Relaxed surfaces of HfCa2Cu2S5 (C2/m)

Miller indices refer to the conventional cell with roughly a = 14.4 Å, b = 3.9 Å, c = 14.8 Å, beta = 91.8°. A slab's termination, or an adsorbate's site, needn't be the most stable one. Unless it was free, the lattice is the bulk crystal's, which may come from another functional.

A (101) slab with H added as an adsorbate (16 Ca, 16 Cu, 1 H, 8 Hf and 40 S atoms, net moment 0.3 μB), relaxed in r2SCAN with the first 48 atoms held:
81
Lattice="7.7397 0 0 0 21.7806 0 0 0 24.0739" pbc="T T F"
S 0 7.018 6.317
S 3.87 7.018 6.317
Cu 0 14.911 6.664
Cu 3.87 14.911 6.664
S 0 17.159 6.669
S 3.87 17.159 6.669
Cu 0 2.854 6.943
Cu 3.87 2.854 6.943
S 1.935 4.003 7.054
S 5.805 4.003 7.054
Ca 1.935 8.725 7.331
Ca 5.805 8.725 7.331
S 1.935 13.991 7.289
S 5.805 13.991 7.289
S 0 0.681 7.573
S 3.87 0.681 7.573
Ca 0 19.897 7.578
Ca 3.87 19.897 7.578
Hf 0 5.515 8.135
Hf 3.87 5.515 8.135
S 0 10.484 8.145
S 3.87 10.484 8.145
Hf 1.935 16.338 8.215
Hf 5.805 16.338 8.215
Ca 1.935 1.985 9.091
Ca 5.805 1.985 9.091
S 1.935 18.774 9.127
S 5.805 18.774 9.127
S 1.935 6.81 9.291
S 5.805 6.81 9.291
Ca 0 12.902 9.257
Ca 3.87 12.902 9.257
S 0 15.768 9.901
S 3.87 15.768 9.901
S 0 3.772 10.232
S 3.87 3.772 10.232
Cu 0 9.817 10.184
Cu 3.87 9.817 10.184
Cu 0 18.124 10.262
Cu 3.87 18.124 10.262
S 1.935 12.544 11.342
S 5.805 12.544 11.342
Cu 1.935 19.972 11.312
Cu 5.805 19.972 11.312
Cu 1.935 6.499 11.39
Cu 5.805 6.499 11.39
S 1.935 0.548 11.673
S 5.805 0.548 11.673
Ca 1.937 3.529 12.296
Ca 5.807 3.458 12.271
S 0.039 9.607 12.308
S 3.828 9.612 12.305
S 0 19.145 12.35
S 3.873 19.145 12.35
Ca 3.888 14.435 12.501
Ca 7.718 14.434 12.501
Hf 1.935 11.059 13.308
Hf 0.003 21.675 13.299
Hf 3.871 21.675 13.3
S 5.801 5.85 13.431
Hf 5.804 10.856 13.401
S 1.931 5.955 13.459
S 1.933 15.673 14.009
Ca 5.807 18.225 14
Ca 1.937 18.271 14.013
S 5.803 15.613 14.079
S 3.874 2.272 14.212
S 7.739 2.271 14.212
Ca 3.938 7.603 14.189
Ca 7.662 7.598 14.199
S 0.029 12.343 14.552
S 3.835 12.343 14.555
Cu 5.802 13.445 14.656
Cu 1.932 13.551 14.666
Cu 5.807 1.346 14.83
Cu 1.937 1.36 14.821
S 1.939 20.89 14.894
S 5.808 20.872 14.885
S 5.8 9.345 15.247
S 1.932 9.283 15.269
H 1.985 10.008 16.393

A (101) slab with H added as an adsorbate (16 Ca, 16 Cu, 1 H, 8 Hf and 40 S atoms), relaxed in r2SCAN with the first 48 atoms held:
81
Lattice="7.7397 0 0 0 21.7806 0 0 0 24.0739" pbc="T T F"
S 0 7.018 6.317
S 3.87 7.018 6.317
Cu 0 14.911 6.664
Cu 3.87 14.911 6.664
S 0 17.159 6.669
S 3.87 17.159 6.669
Cu 0 2.854 6.943
Cu 3.87 2.854 6.943
S 1.935 4.003 7.054
S 5.805 4.003 7.054
Ca 1.935 8.725 7.331
Ca 5.805 8.725 7.331
S 1.935 13.991 7.289
S 5.805 13.991 7.289
S 0 0.681 7.573
S 3.87 0.681 7.573
Ca 0 19.897 7.578
Ca 3.87 19.897 7.578
Hf 0 5.515 8.135
Hf 3.87 5.515 8.135
S 0 10.484 8.145
S 3.87 10.484 8.145
Hf 1.935 16.338 8.215
Hf 5.805 16.338 8.215
Ca 1.935 1.985 9.091
Ca 5.805 1.985 9.091
S 1.935 18.774 9.127
S 5.805 18.774 9.127
S 1.935 6.81 9.291
S 5.805 6.81 9.291
Ca 0 12.902 9.257
Ca 3.87 12.902 9.257
S 0 15.768 9.901
S 3.87 15.768 9.901
S 0 3.772 10.232
S 3.87 3.772 10.232
Cu 0 9.817 10.184
Cu 3.87 9.817 10.184
Cu 0 18.124 10.262
Cu 3.87 18.124 10.262
S 1.935 12.544 11.342
S 5.805 12.544 11.342
Cu 1.935 19.972 11.312
Cu 5.805 19.972 11.312
Cu 1.935 6.499 11.39
Cu 5.805 6.499 11.39
S 1.935 0.548 11.673
S 5.805 0.548 11.673
Ca 1.936 3.471 12.279
Ca 5.805 3.497 12.288
S 3.927 9.606 12.323
S 7.719 9.642 12.299
S 0.002 19.148 12.35
S 3.869 19.148 12.35
Ca 0.009 14.442 12.498
Ca 3.845 14.44 12.499
Hf 5.829 11.057 13.317
Hf 0 21.677 13.301
Hf 3.87 21.677 13.301
S 1.932 5.877 13.437
S 5.781 5.911 13.449
Hf 1.965 10.881 13.406
S 5.796 15.67 14.015
Ca 1.936 18.24 14.005
Ca 5.806 18.27 14.014
Ca 0.008 7.608 14.121
S 1.924 15.633 14.063
S 0.002 2.273 14.212
S 3.867 2.273 14.212
Ca 3.826 7.594 14.218
S 3.877 12.36 14.537
S 7.711 12.356 14.55
Cu 1.924 13.473 14.656
Cu 5.793 13.544 14.675
Cu 1.934 1.35 14.831
Cu 5.805 1.361 14.826
S 1.934 20.878 14.889
S 5.804 20.891 14.895
S 1.903 9.328 15.244
S 5.776 9.429 15.39
H 7.057 9.556 15.813

A (101) slab with H added as an adsorbate (16 Ca, 16 Cu, 1 H, 8 Hf and 40 S atoms), relaxed in r2SCAN with the first 48 atoms held:
81
Lattice="7.7397 0 0 0 21.7806 0 0 0 24.0739" pbc="T T F"
S 0 7.018 6.317
S 3.87 7.018 6.317
Cu 0 14.911 6.664
Cu 3.87 14.911 6.664
S 0 17.159 6.669
S 3.87 17.159 6.669
Cu 0 2.854 6.943
Cu 3.87 2.854 6.943
S 1.935 4.003 7.054
S 5.805 4.003 7.054
Ca 1.935 8.725 7.331
Ca 5.805 8.725 7.331
S 1.935 13.991 7.289
S 5.805 13.991 7.289
S 0 0.681 7.573
S 3.87 0.681 7.573
Ca 0 19.897 7.578
Ca 3.87 19.897 7.578
Hf 0 5.515 8.135
Hf 3.87 5.515 8.135
S 0 10.484 8.145
S 3.87 10.484 8.145
Hf 1.935 16.338 8.215
Hf 5.805 16.338 8.215
Ca 1.935 1.985 9.091
Ca 5.805 1.985 9.091
S 1.935 18.774 9.127
S 5.805 18.774 9.127
S 1.935 6.81 9.291
S 5.805 6.81 9.291
Ca 0 12.902 9.257
Ca 3.87 12.902 9.257
S 0 15.768 9.901
S 3.87 15.768 9.901
S 0 3.772 10.232
S 3.87 3.772 10.232
Cu 0 9.817 10.184
Cu 3.87 9.817 10.184
Cu 0 18.124 10.262
Cu 3.87 18.124 10.262
S 1.935 12.544 11.342
S 5.805 12.544 11.342
Cu 1.935 19.972 11.312
Cu 5.805 19.972 11.312
Cu 1.935 6.499 11.39
Cu 5.805 6.499 11.39
S 1.935 0.548 11.673
S 5.805 0.548 11.673
Ca 1.939 3.512 12.299
Ca 5.8 3.512 12.299
S 0 9.568 12.289
S 3.87 9.567 12.289
S 0.002 19.186 12.331
S 3.875 19.14 12.423
Ca 3.87 14.334 12.484
Ca 7.739 14.349 12.504
Hf 3.87 21.642 13.295
Hf 0 21.677 13.305
S 1.935 5.92 13.439
S 5.805 5.92 13.439
Hf 1.935 10.857 13.435
Hf 5.804 10.857 13.436
S 1.959 15.577 13.981
S 5.778 15.583 13.983
S -0.001 2.317 14.146
S 3.87 2.313 14.143
Ca 0 7.668 14.279
Ca 3.87 7.668 14.28
Ca 1.768 18.2 14.259
Ca 5.996 18.203 14.262
S 3.87 12.316 14.559
S 7.738 12.324 14.558
Cu 1.937 13.471 14.662
Cu 5.802 13.475 14.662
Cu 1.936 1.436 14.793
Cu 5.803 1.434 14.794
S 1.941 20.982 14.868
S 5.801 20.98 14.869
S 1.934 9.355 15.27
S 5.805 9.355 15.27
H 0.019 18.261 15.41

A (101) slab with H added as an adsorbate (16 Ca, 16 Cu, 1 H, 8 Hf and 40 S atoms, net moment 0.3 μB), relaxed in r2SCAN with the first 48 atoms held:
81
Lattice="7.7397 0 0 0 21.7806 0 0 0 24.0739" pbc="T T F"
S 0 7.018 6.317
S 3.87 7.018 6.317
Cu 0 14.911 6.664
Cu 3.87 14.911 6.664
S 0 17.159 6.669
S 3.87 17.159 6.669
Cu 0 2.854 6.943
Cu 3.87 2.854 6.943
S 1.935 4.003 7.054
S 5.805 4.003 7.054
Ca 1.935 8.725 7.331
Ca 5.805 8.725 7.331
S 1.935 13.991 7.289
S 5.805 13.991 7.289
S 0 0.681 7.573
S 3.87 0.681 7.573
Ca 0 19.897 7.578
Ca 3.87 19.897 7.578
Hf 0 5.515 8.135
Hf 3.87 5.515 8.135
S 0 10.484 8.145
S 3.87 10.484 8.145
Hf 1.935 16.338 8.215
Hf 5.805 16.338 8.215
Ca 1.935 1.985 9.091
Ca 5.805 1.985 9.091
S 1.935 18.774 9.127
S 5.805 18.774 9.127
S 1.935 6.81 9.291
S 5.805 6.81 9.291
Ca 0 12.902 9.257
Ca 3.87 12.902 9.257
S 0 15.768 9.901
S 3.87 15.768 9.901
S 0 3.772 10.232
S 3.87 3.772 10.232
Cu 0 9.817 10.184
Cu 3.87 9.817 10.184
Cu 0 18.124 10.262
Cu 3.87 18.124 10.262
S 1.935 12.544 11.342
S 5.805 12.544 11.342
Cu 1.935 19.972 11.312
Cu 5.805 19.972 11.312
Cu 1.935 6.499 11.39
Cu 5.805 6.499 11.39
S 1.935 0.548 11.673
S 5.805 0.548 11.673
Ca 1.953 3.323 12.238
Ca 5.801 3.485 12.298
S 3.858 9.604 12.298
S 7.726 9.618 12.304
S 0.001 19.16 12.352
S 3.87 19.159 12.352
Ca 3.862 14.411 12.494
Ca 7.734 14.407 12.494
Hf 3.878 21.664 13.304
Hf 7.734 21.665 13.303
S 1.852 5.836 13.442
Hf 1.926 10.934 13.428
Hf 5.784 10.956 13.424
H 0.48 5.643 13.494
S 5.853 5.953 13.469
S 1.926 15.665 14.024
S 5.798 15.666 14.023
Ca 1.936 18.251 14.019
Ca 5.807 18.253 14.021
S 0.008 2.297 14.2
S 3.868 2.292 14.205
Ca 3.906 7.795 14.312
Ca 7.667 7.893 14.375
S 3.859 12.386 14.536
S 7.732 12.376 14.544
Cu 1.923 13.524 14.664
Cu 5.799 13.528 14.671
Cu 1.936 1.356 14.823
Cu 5.809 1.37 14.807
S 1.935 20.892 14.9
S 5.807 20.901 14.904
S 1.953 9.388 15.282
S 5.751 9.464 15.32

A (101) slab (16 Ca, 16 Cu, 8 Hf and 40 S atoms), relaxed in HSE06+D4 with the first 48 atoms held:
80
Lattice="7.7397 0 0 0 21.7806 0 0 0 24.0739" pbc="T T F"
S 0 7.018 6.317
S 3.87 7.018 6.317
Cu 0 14.911 6.664
Cu 3.87 14.911 6.664
S 0 17.159 6.669
S 3.87 17.159 6.669
Cu 0 2.854 6.943
Cu 3.87 2.854 6.943
S 1.935 4.003 7.054
S 5.805 4.003 7.054
Ca 1.935 8.725 7.331
Ca 5.805 8.725 7.331
S 1.935 13.991 7.289
S 5.805 13.991 7.289
S 0 0.681 7.573
S 3.87 0.681 7.573
Ca 0 19.897 7.578
Ca 3.87 19.897 7.578
Hf 0 5.515 8.135
Hf 3.87 5.515 8.135
S 0 10.484 8.145
S 3.87 10.484 8.145
Hf 1.935 16.338 8.215
Hf 5.805 16.338 8.215
Ca 1.935 1.985 9.091
Ca 5.805 1.985 9.091
S 1.935 18.774 9.127
S 5.805 18.774 9.127
S 1.935 6.81 9.291
S 5.805 6.81 9.291
Ca 0 12.902 9.257
Ca 3.87 12.902 9.257
S 0 15.768 9.901
S 3.87 15.768 9.901
S 0 3.772 10.232
S 3.87 3.772 10.232
Cu 0 9.817 10.184
Cu 3.87 9.817 10.184
Cu 0 18.124 10.262
Cu 3.87 18.124 10.262
S 1.935 12.544 11.342
S 5.805 12.544 11.342
Cu 1.935 19.972 11.312
Cu 5.805 19.972 11.312
Cu 1.935 6.499 11.39
Cu 5.805 6.499 11.39
S 1.935 0.548 11.673
S 5.805 0.548 11.673
Ca 1.935 3.577 12.252
Ca 5.805 3.577 12.252
S 0 9.566 12.298
S 3.87 9.566 12.298
S 0 19.167 12.363
S 3.87 19.167 12.363
Ca 0 14.296 12.506
Ca 3.87 14.296 12.506
Hf 0 21.698 13.278
Hf 3.87 21.698 13.278
Hf 1.935 10.832 13.443
Hf 5.805 10.832 13.443
S 1.935 5.896 13.459
S 5.805 5.896 13.459
S 1.935 15.63 13.961
S 5.805 15.63 13.961
Ca 1.935 18.168 13.953
Ca 5.805 18.168 13.953
S 0 2.268 14.141
S 3.87 2.268 14.141
Ca 0 7.645 14.245
Ca 3.87 7.645 14.245
S 0 12.305 14.517
S 3.87 12.305 14.517
Cu 1.935 13.493 14.703
Cu 5.805 13.493 14.703
S 1.935 20.884 14.815
S 5.805 20.884 14.815
Cu 1.935 1.388 14.85
Cu 5.805 1.388 14.85
S 1.935 9.331 15.258
S 5.805 9.331 15.258

A (101) slab with H added as an adsorbate (16 Ca, 16 Cu, 1 H, 8 Hf and 40 S atoms), relaxed in HSE06+D4 with the first 48 atoms held:
81
Lattice="7.7397 0 0 0 21.7806 0 0 0 24.0739" pbc="T T F"
S 0 7.018 6.317
S 3.87 7.018 6.317
Cu 0 14.911 6.664
Cu 3.87 14.911 6.664
S 0 17.159 6.669
S 3.87 17.159 6.669
Cu 0 2.854 6.943
Cu 3.87 2.854 6.943
S 1.935 4.003 7.054
S 5.805 4.003 7.054
Ca 1.935 8.725 7.331
Ca 5.805 8.725 7.331
S 1.935 13.991 7.289
S 5.805 13.991 7.289
S 0 0.681 7.573
S 3.87 0.681 7.573
Ca 0 19.897 7.578
Ca 3.87 19.897 7.578
Hf 0 5.515 8.135
Hf 3.87 5.515 8.135
S 0 10.484 8.145
S 3.87 10.484 8.145
Hf 1.935 16.338 8.215
Hf 5.805 16.338 8.215
Ca 1.935 1.985 9.091
Ca 5.805 1.985 9.091
S 1.935 18.774 9.127
S 5.805 18.774 9.127
S 1.935 6.81 9.291
S 5.805 6.81 9.291
Ca 0 12.902 9.257
Ca 3.87 12.902 9.257
S 0 15.768 9.901
S 3.87 15.768 9.901
S 0 3.772 10.232
S 3.87 3.772 10.232
Cu 0 9.817 10.184
Cu 3.87 9.817 10.184
Cu 0 18.124 10.262
Cu 3.87 18.124 10.262
S 1.935 12.544 11.342
S 5.805 12.544 11.342
Cu 1.935 19.972 11.312
Cu 5.805 19.972 11.312
Cu 1.935 6.499 11.39
Cu 5.805 6.499 11.39
S 1.935 0.548 11.673
S 5.805 0.548 11.673
Ca 1.935 3.494 12.275
Ca 5.803 3.47 12.264
S 0.025 9.613 12.306
S 3.813 9.584 12.33
S 0 19.157 12.368
S 3.871 19.155 12.369
Ca 3.892 14.448 12.462
Ca 7.727 14.448 12.462
Hf 1.917 11.039 13.288
Hf 0.001 21.687 13.284
Hf 3.87 21.685 13.284
S 5.804 5.862 13.445
Hf 5.785 10.873 13.388
S 1.956 5.899 13.46
S 1.939 15.686 13.934
S 5.811 15.656 13.986
Ca 1.934 18.274 13.999
Ca 5.806 18.251 13.987
Ca 7.726 7.58 14.117
S 3.872 2.28 14.154
S 7.738 2.281 14.154
Ca 3.91 7.573 14.209
S 0.022 12.333 14.496
S 3.859 12.336 14.482
Cu 5.81 13.509 14.654
Cu 1.943 13.577 14.68
Cu 1.935 1.39 14.847
Cu 5.805 1.38 14.852
S 1.937 20.896 14.863
S 5.807 20.884 14.857
S 5.835 9.319 15.214
S 1.955 9.442 15.37
H 0.665 9.585 15.757

A (101) slab with H added as an adsorbate (16 Ca, 16 Cu, 1 H, 8 Hf and 40 S atoms, net moment 1 μB), relaxed in HSE06+D4 with the first 48 atoms held:
81
Lattice="7.7397 0 0 0 21.7806 0 0 0 24.0739" pbc="T T F"
S 0 7.018 6.317
S 3.87 7.018 6.317
Cu 0 14.911 6.664
Cu 3.87 14.911 6.664
S 0 17.159 6.669
S 3.87 17.159 6.669
Cu 0 2.854 6.943
Cu 3.87 2.854 6.943
S 1.935 4.003 7.054
S 5.805 4.003 7.054
Ca 1.935 8.725 7.331
Ca 5.805 8.725 7.331
S 1.935 13.991 7.289
S 5.805 13.991 7.289
S 0 0.681 7.573
S 3.87 0.681 7.573
Ca 0 19.897 7.578
Ca 3.87 19.897 7.578
Hf 0 5.515 8.135
Hf 3.87 5.515 8.135
S 0 10.484 8.145
S 3.87 10.484 8.145
Hf 1.935 16.338 8.215
Hf 5.805 16.338 8.215
Ca 1.935 1.985 9.091
Ca 5.805 1.985 9.091
S 1.935 18.774 9.127
S 5.805 18.774 9.127
S 1.935 6.81 9.291
S 5.805 6.81 9.291
Ca 0 12.902 9.257
Ca 3.87 12.902 9.257
S 0 15.768 9.901
S 3.87 15.768 9.901
S 0 3.772 10.232
S 3.87 3.772 10.232
Cu 0 9.817 10.184
Cu 3.87 9.817 10.184
Cu 0 18.124 10.262
Cu 3.87 18.124 10.262
S 1.935 12.544 11.342
S 5.805 12.544 11.342
Cu 1.935 19.972 11.312
Cu 5.805 19.972 11.312
Cu 1.935 6.499 11.39
Cu 5.805 6.499 11.39
S 1.935 0.548 11.673
S 5.805 0.548 11.673
Ca 1.936 3.53 12.282
Ca 5.805 3.457 12.256
S 0.048 9.584 12.312
S 3.826 9.586 12.311
S 3.872 19.148 12.367
S 0 19.152 12.363
Ca 3.891 14.445 12.465
Ca 7.718 14.445 12.465
Hf 1.937 11.052 13.285
Hf 0.001 21.684 13.283
Hf 3.869 21.683 13.283
S 5.808 5.836 13.44
Hf 5.808 10.841 13.37
S 1.937 5.944 13.469
S 1.934 15.686 13.934
S 5.804 15.631 14.011
Ca 5.807 18.234 13.977
Ca 1.935 18.275 13.992
S 3.871 2.274 14.161
S 7.739 2.276 14.16
Ca 3.946 7.58 14.184
Ca 7.669 7.58 14.191
S 0.033 12.315 14.5
S 3.839 12.314 14.502
Cu 5.806 13.473 14.654
Cu 1.937 13.577 14.669
Cu 1.935 1.379 14.847
Cu 5.805 1.368 14.851
S 1.935 20.889 14.862
S 5.805 20.874 14.853
S 1.939 9.278 15.235
S 5.806 9.342 15.218
H 1.947 9.997 16.364
